Relaxed structures: P63/mmc YSF(0001) on P61 In2Se3(10-10)

10 cells of YSF(0001) on 1 of In2Se3(10-10), with [10-10] along [1-210]; the film is strained by +3.3% and −4.1% in the plane and +0.2% along its normal. The learned potential PET-MAD placed the film on the substrate, for up to three pairs of terminations. DFT then relaxed up to 6 Å on each side of the interface, with the rest of the substrate held and the rest of the film rigid, and the same atoms of each slab alone.

The interface (60 F, 48 In, 60 S, 72 Se and 60 Y atoms), relaxed in r2SCAN+rVV10:
300
Lattice="7.2031 0 0 0 19.3163 0 0 0 64" pbc="T T F"
Se 5.067 2.857 6.677
Se 4.628 10.372 6.938
Se 2.423 6.289 6.952
Se 2.018 13.69 7.079
Se 2.478 18.684 7.085
Se 5.296 15.627 7.237
In 2.98 3.968 7.606
In 4.662 0.604 7.678
In 4.364 12.811 7.657
In 2.749 16.016 7.774
Se 5.8 6.843 8.852
Se 1.232 9.594 9.036
Se 1.254 2.766 9.089
In 1.194 6.951 9.114
In 5.759 9.678 9.116
In 6.253 16.294 9.493
In 1.425 19.25 9.486
Se 6.122 12.696 9.61
Se 5.993 19.046 9.643
Se 1.54 16.506 10.057
Se 5.126 3.634 11.047
In 4.76 6.54 11.219
Se 2.163 12.815 11.223
In 2.555 3.28 11.332
In 2.267 10.158 11.338
Se 2.17 6.09 11.376
Se 4.711 9.368 11.54
In 4.662 13.394 11.543
Se 4.597 16.055 11.486
Se 2.922 0.422 11.561
Se 6.079 18.993 13.312
Se 6.271 6.388 13.434
Se 0.728 10.049 13.421
In 6.081 3.753 13.455
Se 1.41 15.774 13.477
In 1.287 0.534 13.551
In 1.052 12.889 13.627
Se 1.401 3.168 13.704
In 6.03 16.108 13.697
Se 5.689 13.268 13.875
Se 2.241 6.829 15.135
Se 4.87 9.607 15.319
Se 4.669 2.896 15.424
In 4.794 6.973 15.494
In 2.225 9.669 15.519
In 4.978 0.011 15.659
In 2.409 16.631 15.685
Se 2.534 12.555 15.754
Se 2.333 19.265 15.86
Se 4.962 16.488 16.043
Se 1.514 3.61 17.303
In 1.173 6.45 17.481
Se 5.802 12.826 17.474
In 6.151 3.23 17.551
In 5.916 10.192 17.627
Se 5.793 6.116 17.701
In 1.122 13.412 17.723
Se 0.932 16.046 17.744
Se 6.476 0.391 17.757
Se 1.124 9.335 17.867
Se 2.478 18.993 19.55
In 2.48 3.753 19.693
Se 2.67 6.388 19.672
Se 4.329 10.049 19.659
Se 5.012 15.774 19.715
In 4.889 0.534 19.789
Se 5.002 3.168 19.942
In 4.654 12.889 19.865
In 2.428 16.108 19.935
Se 2.088 13.268 20.113
Se 5.843 6.829 21.373
Se 1.269 9.607 21.557
Se 1.067 2.896 21.662
In 1.193 6.973 21.732
In 5.827 9.669 21.757
In 1.377 0.011 21.897
In 6.01 16.631 21.923
Se 6.136 12.555 21.992
Se 5.934 19.265 22.098
Se 1.36 16.488 22.281
Se 5.115 3.61 23.541
In 4.775 6.45 23.719
Se 2.201 12.826 23.712
In 2.55 3.23 23.789
Se 2.191 6.116 23.939
In 2.314 10.192 23.865
Se 2.874 0.391 23.995
In 4.723 13.412 23.961
Se 4.534 16.046 23.983
Se 4.726 9.335 24.105
Se 6.32 6.383 25.828
Se 0.643 10.078 25.812
Se 6.142 18.948 25.793
In 6.119 3.737 25.902
In 1.351 0.493 26.085
In 1.028 12.941 26.086
Se 1.424 15.781 26.13
Se 1.432 3.141 26.209
In 6.014 16.116 26.225
Se 5.657 13.294 26.373
Se 2.209 6.848 27.438
Se 4.796 9.607 27.654
In 4.743 6.955 27.798
Se 4.769 2.861 27.883
In 2.156 9.675 27.863
In 5.057 0.052 28.128
Se 2.342 12.54 28.294
In 2.407 16.556 28.41
Se 2.404 19.221 28.404
Se 5.015 16.512 28.618
In 1.142 6.494 29.791
In 6.481 3.258 29.889
Se 5.82 5.931 29.869
In 5.823 10.062 29.965
In 0.691 13.38 30.096
Se 6.551 0.584 30.224
Se 1.044 9.284 30.171
Se 1.753 4.003 30.368
Se 5.504 12.517 30.481
Se 1.144 15.864 30.604
F 4.977 8.483 31.104
F 5.301 3.453 31.684
F 2.033 7.079 31.667
F 1.716 12.411 31.684
F 2.878 18.248 31.721
F 3.385 1.859 32.142
F 3.724 10.295 32.126
Y 4.598 0.141 32.163
F 3.886 14.331 32.152
F 5.085 17.328 32.206
F 4.215 6.041 32.486
Y 3.509 4.014 32.737
Y 3.565 8.122 32.715
Y 3.269 16.281 32.72
Y 3.502 12.294 32.829
S 2.079 10.142 34.59
S 2.056 14.028 34.611
S 5.493 0.469 34.691
S 2.032 2.505 34.695
S 2.051 6.269 34.656
S 5.47 8.219 34.707
S 5.461 12.093 34.727
S 2.037 17.804 34.665
S 5.446 4.29 34.775
S 5.397 15.907 34.768
Y 0.743 0.508 36.014
Y 0.722 8.199 36.041
Y 0.712 12.055 36.037
Y 0.685 4.363 36.097
Y 0.647 15.932 36.075
Y 4.306 2.411 36.293
Y 4.316 6.261 36.251
Y 4.334 10.133 36.268
Y 4.322 14.014 36.319
Y 4.324 17.843 36.281
S 2.99 0.459 37.623
S 6.732 2.379 37.59
S 6.715 6.318 37.593
S 3 8.214 37.623
S 6.743 10.144 37.57
S 2.976 12.054 37.623
S 6.742 13.967 37.593
S 2.964 15.928 37.644
S 6.737 17.893 37.576
S 3.002 4.353 37.653
F 0.674 0.477 40.346
Y 3.093 0.478 40.349
F 4.276 2.409 40.346
Y 6.694 2.41 40.349
F 0.674 4.341 40.346
Y 3.093 4.341 40.349
F 4.276 6.272 40.346
Y 6.694 6.273 40.349
F 0.674 8.204 40.346
Y 3.093 8.204 40.349
F 4.276 10.136 40.346
Y 6.694 10.136 40.349
F 0.674 12.067 40.346
Y 3.093 12.068 40.349
F 4.276 13.999 40.346
Y 6.694 13.999 40.349
F 0.674 15.931 40.346
Y 3.093 15.931 40.349
F 4.276 17.862 40.346
Y 6.694 17.863 40.349
F 5.512 0.477 40.354
F 1.911 2.409 40.354
F 5.512 4.341 40.354
F 1.911 6.272 40.354
F 5.512 8.204 40.354
F 1.911 10.136 40.354
F 5.512 12.067 40.354
F 1.911 13.999 40.354
F 5.512 15.931 40.354
F 1.911 17.862 40.354
S 3.069 0.477 43.086
S 6.67 2.409 43.086
S 3.069 4.34 43.086
S 6.67 6.272 43.086
S 3.069 8.204 43.086
S 6.67 10.135 43.086
S 3.069 12.067 43.086
S 6.67 13.999 43.086
S 3.069 15.93 43.086
S 6.67 17.862 43.086
Y 0.708 0.476 44.537
Y 4.31 2.408 44.537
Y 0.708 4.34 44.537
Y 4.31 6.271 44.537
Y 0.708 8.203 44.537
Y 4.31 10.134 44.537
Y 0.708 12.066 44.537
Y 4.31 13.998 44.537
Y 0.708 15.929 44.537
Y 4.31 17.861 44.537
S 5.551 0.476 45.986
S 1.949 2.407 45.986
S 5.551 4.339 45.986
S 1.949 6.271 45.986
S 5.551 8.202 45.986
S 1.949 10.134 45.986
S 5.551 12.065 45.986
S 1.949 13.997 45.986
S 5.551 15.929 45.986
S 1.949 17.86 45.986
F 0.744 0.478 48.729
F 3.11 0.478 48.718
Y 5.53 0.478 48.724
Y 1.929 2.41 48.724
F 4.346 2.409 48.729
F 6.711 2.409 48.718
F 0.744 4.341 48.729
F 3.11 4.341 48.718
Y 5.53 4.341 48.724
Y 1.929 6.273 48.724
F 4.346 6.273 48.729
F 6.711 6.273 48.718
F 0.744 8.204 48.729
F 3.11 8.204 48.718
Y 5.53 8.205 48.724
Y 1.929 10.136 48.724
F 4.346 10.136 48.729
F 6.711 10.136 48.718
F 0.744 12.068 48.729
F 3.11 12.068 48.718
Y 5.53 12.068 48.724
Y 1.929 14 48.724
F 4.346 13.999 48.729
F 6.711 13.999 48.718
F 0.744 15.931 48.729
F 3.11 15.931 48.718
Y 5.53 15.931 48.724
Y 1.929 17.863 48.724
F 4.346 17.863 48.729
F 6.711 17.863 48.718
S 5.553 0.476 51.46
S 1.951 2.408 51.46
S 5.553 4.34 51.46
S 1.951 6.271 51.46
S 5.553 8.203 51.46
S 1.951 10.134 51.46
S 5.553 12.066 51.46
S 1.951 13.998 51.46
S 5.553 15.929 51.46
S 1.951 17.861 51.46
Y 0.775 0.476 52.878
Y 4.237 2.408 52.943
Y 0.775 4.34 52.878
Y 4.237 6.271 52.943
Y 0.775 8.203 52.878
Y 4.237 10.134 52.943
Y 0.775 12.066 52.878
Y 4.237 13.998 52.943
Y 0.775 15.93 52.878
Y 4.237 17.861 52.943
S 3.035 0.479 54.334
S 3.035 4.342 54.334
S 3.035 8.206 54.334
S 3.035 12.069 54.334
S 3.035 15.932 54.334
S 6.679 2.409 54.39
S 6.679 6.272 54.39
S 6.679 10.135 54.39
S 6.679 13.998 54.39
S 6.679 17.862 54.39
Y 6.979 2.371 56.895
Y 6.979 6.234 56.895
Y 6.979 10.097 56.895
Y 6.979 13.961 56.895
Y 6.979 17.824 56.895
F 0.973 0.442 57.217
F 0.973 4.306 57.217
F 0.973 8.169 57.217
F 0.973 12.032 57.217
F 0.973 15.895 57.217
F 5.789 0.442 57.319
F 5.789 4.305 57.319
F 5.789 8.169 57.319
F 5.789 12.032 57.319
F 5.789 15.895 57.319

The strained slab of P63/mmc YSF(0001) alone (60 F, 60 S and 60 Y atoms), relaxed in r2SCAN+rVV10:
180
Lattice="7.2031 0 0 0 19.3163 0 0 0 40.32" pbc="T T F"
F 4.947 7.998 6.648
F 1.656 12.438 8
F 2.423 2.205 8.234
F 2.438 17.968 8.228
F 2.068 8.054 8.281
F 4.028 5.753 8.41
Y 4.059 8.096 8.412
F 4.086 10.354 8.488
F 3.857 14.327 8.512
F 4.737 2.201 8.891
F 4.747 18.005 8.892
Y 3.422 0.457 9.212
Y 3.233 12.188 9.154
Y 3.466 3.94 9.282
Y 3.477 16.286 9.293
S 2.061 6.078 10.978
S 5.463 8.185 11.007
S 2.026 10.28 10.998
S 2.059 14.119 11.013
S 2.117 2.326 11.14
S 5.438 12.14 11.101
S 2.116 17.901 11.127
S 5.444 4.269 11.164
S 5.432 15.969 11.177
S 5.432 0.466 11.28
Y 0.727 8.204 12.256
Y 0.662 0.484 12.531
Y 0.708 4.381 12.516
Y 0.663 12.054 12.464
Y 0.693 15.913 12.502
Y 4.309 6.301 12.585
Y 4.314 10.131 12.557
Y 4.316 13.977 12.694
Y 4.357 2.414 12.818
Y 4.356 17.864 12.818
S 6.733 6.326 13.948
S 6.729 10.092 13.933
S 6.775 2.413 14.045
S 2.976 8.216 13.967
S 2.99 12.057 14.03
S 6.723 14.022 14.007
S 6.775 17.846 14.038
S 2.959 0.471 14.086
S 3.006 4.377 14.064
S 2.967 15.914 14.063
F 0.676 0.484 16.758
Y 3.095 0.485 16.761
F 5.514 0.484 16.766
F 1.913 2.416 16.766
F 4.278 2.416 16.758
Y 6.696 2.417 16.761
F 0.676 4.348 16.758
Y 3.095 4.348 16.761
F 5.514 4.348 16.766
F 1.913 6.279 16.766
F 4.278 6.279 16.758
Y 6.696 6.28 16.761
F 0.676 8.211 16.758
Y 3.095 8.211 16.761
F 5.514 8.211 16.766
F 1.913 10.143 16.766
F 4.278 10.143 16.758
Y 6.696 10.143 16.761
F 0.676 12.074 16.758
Y 3.095 12.075 16.761
F 5.514 12.074 16.766
F 1.913 14.006 16.766
F 4.278 14.006 16.758
Y 6.696 14.006 16.761
F 0.676 15.938 16.758
Y 3.095 15.938 16.761
F 5.514 15.938 16.766
F 1.913 17.869 16.766
F 4.278 17.869 16.758
Y 6.696 17.87 16.761
S 3.071 0.484 19.498
S 6.672 2.416 19.498
S 3.071 4.348 19.498
S 6.672 6.279 19.498
S 3.071 8.211 19.498
S 6.672 10.142 19.498
S 3.071 12.074 19.498
S 6.672 14.006 19.498
S 3.071 15.937 19.498
S 6.672 17.869 19.498
Y 0.71 0.483 20.948
Y 4.312 2.415 20.948
Y 0.71 4.346 20.948
Y 4.312 6.278 20.948
Y 0.71 8.21 20.948
Y 4.312 10.141 20.948
Y 0.71 12.073 20.948
Y 4.312 14.005 20.948
Y 0.71 15.936 20.948
Y 4.312 17.868 20.948
S 5.553 0.483 22.398
S 1.951 2.414 22.398
S 5.553 4.346 22.398
S 1.951 6.278 22.398
S 5.553 8.209 22.398
S 1.951 10.141 22.398
S 5.553 12.072 22.398
S 1.951 14.004 22.398
S 5.553 15.936 22.398
S 1.951 17.867 22.398
F 0.746 0.485 25.141
F 3.111 0.485 25.13
Y 5.532 0.485 25.135
Y 1.931 2.417 25.135
F 4.348 2.417 25.141
F 6.713 2.416 25.13
F 0.746 4.348 25.141
F 3.111 4.348 25.13
Y 5.532 4.348 25.135
Y 1.931 6.28 25.135
F 4.348 6.28 25.141
F 6.713 6.28 25.13
F 0.746 8.211 25.141
F 3.111 8.211 25.13
Y 5.532 8.212 25.135
Y 1.931 10.143 25.135
F 4.348 10.143 25.141
F 6.713 10.143 25.13
F 0.746 12.075 25.141
F 3.111 12.075 25.13
Y 5.532 12.075 25.135
Y 1.931 14.007 25.135
F 4.348 14.006 25.141
F 6.713 14.006 25.13
F 0.746 15.938 25.141
F 3.111 15.938 25.13
Y 5.532 15.938 25.135
Y 1.931 17.87 25.135
F 4.348 17.869 25.141
F 6.713 17.869 25.13
S 5.555 0.483 27.872
S 1.953 2.415 27.872
S 5.555 4.346 27.872
S 1.953 6.278 27.872
S 5.555 8.21 27.872
S 1.953 10.141 27.872
S 5.555 12.073 27.872
S 1.953 14.005 27.872
S 5.555 15.936 27.872
S 1.953 17.868 27.872
Y 0.777 0.483 29.29
Y 0.777 4.347 29.29
Y 0.777 8.21 29.29
Y 0.777 12.073 29.29
Y 0.777 15.937 29.29
Y 4.239 2.415 29.355
Y 4.239 6.278 29.355
Y 4.239 10.141 29.355
Y 4.239 14.005 29.355
Y 4.239 17.868 29.355
S 3.037 0.486 30.746
S 3.037 4.349 30.746
S 3.037 8.213 30.746
S 3.037 12.076 30.746
S 3.037 15.939 30.746
S 6.681 2.416 30.802
S 6.681 6.279 30.802
S 6.681 10.142 30.802
S 6.681 14.005 30.802
S 6.681 17.869 30.802
Y 6.981 2.378 33.307
Y 6.981 6.241 33.307
Y 6.981 10.104 33.307
Y 6.981 13.968 33.307
Y 6.981 17.831 33.307
F 0.975 0.449 33.629
F 0.975 4.312 33.629
F 0.975 8.176 33.629
F 0.975 12.039 33.629
F 0.975 15.902 33.629
F 5.791 0.449 33.731
F 5.791 4.312 33.731
F 5.791 8.176 33.731
F 5.791 12.039 33.731
F 5.791 15.902 33.731

The interface (60 F, 48 In, 60 S, 72 Se and 60 Y atoms), relaxed in r2SCAN+rVV10:
300
Lattice="7.2031 0 0 0 19.3163 0 0 0 67.2" pbc="T T F"
Se 1.992 7.139 7.644
Se 1.872 12.246 7.796
Se 4.863 9.611 7.968
In 4.394 7.189 8.518
In 2.194 9.88 8.517
Se 1.607 3.582 9.744
Se 5.685 5.518 9.804
Se 6.052 0.214 9.904
Se 1.3 16.096 9.9
In 0.967 6.34 9.979
Se 5.806 12.927 9.967
In 1.224 13.556 9.961
In 6.468 2.644 10.3
In 5.927 10.398 10.264
Se 0.909 9.1 10.626
Se 2.375 19.102 11.936
Se 2.63 6.308 12.052
Se 4.257 10.029 12.141
Se 4.916 15.878 12.144
In 4.848 0.385 12.18
In 2.626 3.654 12.16
In 4.637 13.115 12.324
In 2.253 16.042 12.26
Se 2.059 13.185 12.431
Se 5.124 3.087 12.509
Se 5.843 6.829 13.779
Se 1.269 9.607 13.962
Se 1.067 2.896 14.067
In 1.193 6.973 14.137
In 5.827 9.669 14.163
In 1.377 0.011 14.303
In 6.01 16.631 14.328
Se 6.136 12.555 14.398
Se 5.934 19.265 14.503
Se 1.36 16.488 14.687
Se 5.115 3.61 15.947
In 4.775 6.45 16.125
Se 2.201 12.826 16.117
In 2.55 3.23 16.195
Se 2.191 6.116 16.345
In 2.314 10.192 16.271
Se 2.874 0.391 16.401
In 4.723 13.412 16.366
Se 4.534 16.046 16.388
Se 4.726 9.335 16.51
Se 6.079 18.993 18.193
In 6.081 3.753 18.337
Se 6.271 6.388 18.315
Se 0.728 10.049 18.303
In 1.287 0.534 18.432
Se 1.41 15.774 18.358
In 1.052 12.889 18.509
Se 1.401 3.168 18.586
In 6.03 16.108 18.579
Se 5.689 13.268 18.757
Se 2.241 6.829 20.017
Se 4.87 9.607 20.2
Se 4.669 2.896 20.305
In 4.794 6.973 20.375
In 2.225 9.669 20.401
In 4.978 0.011 20.541
Se 2.534 12.555 20.636
In 2.409 16.631 20.566
Se 2.333 19.265 20.741
Se 4.962 16.488 20.925
Se 1.514 3.61 22.185
In 6.151 3.23 22.433
In 1.173 6.45 22.363
Se 5.802 12.826 22.355
In 5.916 10.192 22.509
Se 6.476 0.391 22.639
Se 5.793 6.116 22.583
In 1.122 13.412 22.605
Se 0.932 16.046 22.626
Se 1.124 9.335 22.748
Se 2.478 18.993 24.431
Se 4.329 10.049 24.541
In 2.48 3.753 24.575
Se 2.67 6.388 24.553
Se 5.012 15.774 24.596
In 4.889 0.534 24.67
In 4.654 12.889 24.747
Se 5.002 3.168 24.824
In 2.428 16.108 24.817
Se 2.088 13.268 24.995
Se 5.843 6.829 26.255
Se 1.269 9.607 26.438
Se 1.067 2.896 26.543
In 1.193 6.973 26.613
In 5.827 9.669 26.639
In 1.377 0.011 26.779
In 6.01 16.631 26.804
Se 6.136 12.555 26.874
Se 5.934 19.265 26.979
Se 1.36 16.488 27.163
Se 5.105 3.736 28.556
In 2.503 3.375 28.707
In 4.802 6.585 28.678
In 2.333 10.024 28.734
Se 2.181 6.172 28.845
Se 2.815 0.503 28.908
In 4.702 13.212 28.908
Se 4.653 15.879 28.93
Se 4.813 9.398 28.995
Se 2.148 12.672 28.954
Se 1.508 16.01 30.394
Se 5.976 18.983 30.474
In 1.094 0.62 30.818
Se 1.028 9.271 30.779
In 5.971 4.072 30.96
In 6.264 15.764 31.023
Se 1.274 3.231 31.131
Se 5.855 6.619 31.115
In 0.8 11.752 31.076
Se 5.769 13.005 31.288
In 4.807 0.778 32.411
In 2.732 16.43 32.528
Se 4.721 3.215 33.05
Se 2.449 19.072 32.983
F 1.266 11.671 33.18
Se 5.13 16.211 33.279
F 0.655 5.895 33.758
F 1.857 14.993 33.812
Y 6.401 7.564 33.876
F 5.951 0.005 33.967
F 5.737 9.703 33.993
F 0.839 8.878 34.179
F 0.378 2.09 34.412
F 0.415 17.192 34.404
F 5.513 5.686 34.494
F 6.766 13.098 34.547
Y 7.058 4.158 34.805
Y 0.132 10.928 34.852
Y 0.17 15.084 35.106
Y 0.452 19.274 35.201
S 1.637 5.517 36.772
S 5.5 7.639 36.807
S 1.674 9.64 36.876
S 5.491 11.429 36.948
S 1.675 13.423 36.857
S 1.746 17.257 36.935
S 1.781 1.684 36.967
S 5.499 3.658 36.961
S 5.489 15.329 37.021
S 5.588 19.161 37.027
Y 3.015 7.578 38.095
Y 3.029 3.732 38.283
Y 3.047 11.438 38.294
Y 3.046 15.293 38.319
Y 6.616 5.694 38.41
Y 3.126 19.158 38.384
Y 6.606 9.491 38.481
Y 6.626 13.329 38.516
Y 6.683 1.799 38.567
Y 6.675 17.23 38.579
S 4.201 5.699 39.749
S 4.263 1.815 39.84
S 0.769 7.566 39.809
S 4.177 9.459 39.778
S 4.225 13.369 39.826
S 0.752 3.772 39.86
S 0.745 11.431 39.871
S 0.777 15.27 39.877
S 4.266 17.198 39.854
S 0.807 19.163 39.903
F 1.843 1.783 42.581
Y 4.262 1.784 42.577
F 6.68 1.783 42.573
Y 0.66 3.715 42.577
F 3.079 3.715 42.573
F 5.444 3.715 42.581
F 1.843 5.647 42.581
Y 4.262 5.647 42.577
F 6.68 5.647 42.573
Y 0.66 7.579 42.577
F 3.079 7.578 42.573
F 5.444 7.578 42.581
F 1.843 9.51 42.581
Y 4.262 9.51 42.577
F 6.68 9.51 42.573
Y 0.66 11.442 42.577
F 3.079 11.442 42.573
F 5.444 11.442 42.581
F 1.843 13.373 42.581
Y 4.262 13.374 42.577
F 6.68 13.373 42.573
Y 0.66 15.305 42.577
F 3.079 15.305 42.573
F 5.444 15.305 42.581
F 1.843 17.236 42.581
Y 4.262 17.237 42.577
F 6.68 17.236 42.573
Y 0.66 19.169 42.577
F 3.079 19.168 42.573
F 5.444 19.168 42.581
S 4.286 1.783 45.313
S 0.684 3.715 45.313
S 4.286 5.646 45.313
S 0.684 7.578 45.313
S 4.286 9.51 45.313
S 0.684 11.441 45.313
S 4.286 13.373 45.313
S 0.684 15.305 45.313
S 4.286 17.236 45.313
S 0.684 19.168 45.313
Y 6.646 1.782 46.764
Y 3.045 3.714 46.764
Y 6.646 5.645 46.764
Y 3.045 7.577 46.764
Y 6.646 9.509 46.764
Y 3.045 11.44 46.764
Y 6.646 13.372 46.764
Y 3.045 15.304 46.764
Y 6.646 17.235 46.764
Y 3.045 19.167 46.764
S 1.804 1.782 48.214
S 5.405 3.713 48.214
S 1.804 5.645 48.214
S 5.405 7.576 48.214
S 1.804 9.508 48.214
S 5.405 11.44 48.214
S 1.804 13.371 48.214
S 5.405 15.303 48.214
S 1.804 17.235 48.214
S 5.405 19.166 48.214
F 4.245 1.784 50.946
F 0.644 3.715 50.946
F 4.245 5.647 50.946
F 0.644 7.579 50.946
F 4.245 9.51 50.946
F 0.644 11.442 50.946
F 4.245 13.373 50.946
F 0.644 15.305 50.946
F 4.245 17.237 50.946
F 0.644 19.168 50.946
Y 1.825 1.784 50.951
F 6.61 1.784 50.956
F 3.009 3.715 50.956
Y 5.426 3.716 50.951
Y 1.825 5.647 50.951
F 6.61 5.647 50.956
F 3.009 7.579 50.956
Y 5.426 7.579 50.951
Y 1.825 9.511 50.951
F 6.61 9.51 50.956
F 3.009 11.442 50.956
Y 5.426 11.442 50.951
Y 1.825 13.374 50.951
F 6.61 13.374 50.956
F 3.009 15.305 50.956
Y 5.426 15.306 50.951
Y 1.825 17.237 50.951
F 6.61 17.237 50.956
F 3.009 19.169 50.956
Y 5.426 19.169 50.951
S 1.802 1.782 53.688
S 5.404 3.714 53.688
S 1.802 5.646 53.688
S 5.404 7.577 53.688
S 1.802 9.509 53.688
S 5.404 11.44 53.688
S 1.802 13.372 53.688
S 5.404 15.304 53.688
S 1.802 17.235 53.688
S 5.404 19.167 53.688
Y 2.978 3.714 55.105
Y 2.978 7.577 55.105
Y 2.978 11.441 55.105
Y 2.978 15.304 55.105
Y 2.978 19.167 55.105
Y 6.719 1.782 55.17
Y 6.719 5.645 55.17
Y 6.719 9.509 55.17
Y 6.719 13.372 55.17
Y 6.719 17.235 55.17
S 4.277 1.783 56.617
S 0.718 3.717 56.561
S 4.277 5.646 56.617
S 0.718 7.58 56.561
S 4.277 9.509 56.617
S 0.718 11.443 56.561
S 4.277 13.373 56.617
S 0.718 15.306 56.561
S 4.277 17.236 56.617
S 0.718 19.17 56.561
Y 3.977 1.745 59.123
Y 3.977 5.608 59.123
Y 3.977 9.472 59.123
Y 3.977 13.335 59.123
Y 3.977 17.198 59.123
F 2.78 3.68 59.444
F 2.78 7.543 59.444
F 2.78 11.406 59.444
F 2.78 15.27 59.444
F 2.78 19.133 59.444
F 5.167 3.68 59.547
F 5.167 7.543 59.547
F 5.167 11.406 59.547
F 5.167 15.269 59.547
F 5.167 19.133 59.547
